Relaxed surfaces of NaNb3O6 (Immm)

Miller indices refer to the conventional cell with roughly a = 6.5 Å, b = 7.2 Å, c = 10.3 Å. A slab's termination, or an adsorbate's site, needn't be the most stable one. Unless it was free, the lattice is the bulk crystal's, which may come from another functional.

A (101) slab (4 Na, 12 Nb and 24 O atoms), relaxed in r2SCAN:
40
Lattice="7.0605 0 0 -3.4804 6.1431 0 0 0 24.8247" pbc="T T F"
O -0.682 2.864 7.535
O 0.752 5.325 7.535
O -2.084 5.329 7.76
Na 6.372 0.402 8.01
Nb 2.926 0.138 8.554
Nb 4.902 3.529 8.554
Nb 0.855 3.616 8.554
O 4.24 1.644 8.68
O 1.442 1.671 8.855
O 2.837 4.064 8.855
O 2.628 0.084 10.502
O 6.812 0.145 10.545
O 4.802 3.815 10.502
Nb 1.12 1.578 10.848
Nb -0.303 4.292 10.805
Nb 2.759 4.391 10.848
Na 4.768 1.336 11.143
O 2.738 2.519 11.451
O -0.208 2.628 11.912
O 1.191 5.029 11.912
O 1.264 0.871 12.912
O 3.446 4.614 12.912
O 5.379 0.98 13.374
Na 3.348 2.163 13.682
Nb -0.064 1.921 13.976
Nb 1.877 5.252 13.976
Nb -2.121 5.351 14.019
O -1.572 3.415 14.323
O 1.305 3.354 14.28
O -0.166 5.827 14.323
O -0.386 1.828 15.969
O 1.799 5.578 15.969
O 3.876 1.856 16.144
Nb -1.87 3.361 16.271
Nb -3.279 6.026 16.27
Nb -0.266 6.113 16.271
Na 1.745 3.098 16.814
O -0.341 4.313 17.064
O 1.738 0.635 17.289
O 3.884 4.318 17.289

A (100) slab (8 Na, 24 Nb and 48 O atoms), relaxed in r2SCAN:
80
Lattice="7.1101 0 0 0 10.3177 0 0 0 28.1531" pbc="T T F"
Na 0 0 7.433
O 2.138 1.387 7.546
O 4.972 1.387 7.546
O 2.138 8.93 7.546
O 4.972 8.93 7.546
Nb 3.555 0 7.927
O 3.555 3.319 9.049
O 3.555 6.998 9.049
O 0 1.79 9.194
O 0 8.528 9.194
Nb 1.967 2.185 9.254
Nb 5.144 2.185 9.254
Nb 1.967 8.132 9.254
Nb 5.144 8.132 9.254
Na 3.555 5.159 10.501
Nb 3.555 0 10.556
O 1.394 3.781 10.635
O 5.716 3.781 10.635
O 1.394 6.537 10.635
O 5.716 6.537 10.635
Na 0 0 10.976
O 2.149 1.362 11.047
O 4.961 1.362 11.047
O 2.149 8.956 11.047
O 4.961 8.956 11.047
Nb 0 5.159 11.136
Nb 1.63 2.903 12.446
Nb 5.48 2.903 12.446
O 3.555 3.444 12.431
O 3.555 6.874 12.431
Nb 1.63 7.415 12.446
Nb 5.48 7.415 12.446
O 0 1.807 12.473
O 0 8.511 12.473
Nb 0 5.159 13.754
O 2.176 1.391 13.925
O 4.935 1.391 13.925
O 2.176 8.926 13.925
O 4.935 8.926 13.925
Na 0 0 13.991
O 1.38 3.768 14.228
O 5.731 3.768 14.228
Na 3.555 5.159 14.162
O 1.38 6.55 14.228
O 5.731 6.55 14.228
Nb 3.555 0 14.399
O 0 1.715 15.722
Nb 1.925 2.256 15.707
Nb 5.185 2.256 15.707
O 3.555 3.352 15.68
O 3.555 6.966 15.68
Nb 1.925 8.062 15.707
Nb 5.185 8.062 15.707
O 0 8.603 15.722
Nb 3.555 0 17.017
O 1.406 3.797 17.106
O 5.704 3.797 17.106
O 1.406 6.52 17.106
O 5.704 6.52 17.106
Na 3.555 5.159 17.177
O 2.161 1.378 17.518
O 4.949 1.378 17.518
O 2.161 8.94 17.518
O 4.949 8.94 17.518
Nb 0 5.159 17.597
Na 0 0 17.652
Nb 1.588 2.973 18.899
Nb 5.522 2.973 18.899
Nb 1.588 7.344 18.899
Nb 5.522 7.344 18.899
O 3.555 3.369 18.959
O 3.555 6.949 18.959
O 0 1.839 19.104
O 0 8.478 19.104
Nb 0 5.159 20.226
O 1.417 3.772 20.607
O 5.693 3.772 20.607
O 1.417 6.546 20.607
O 5.693 6.546 20.607
Na 3.555 5.159 20.72
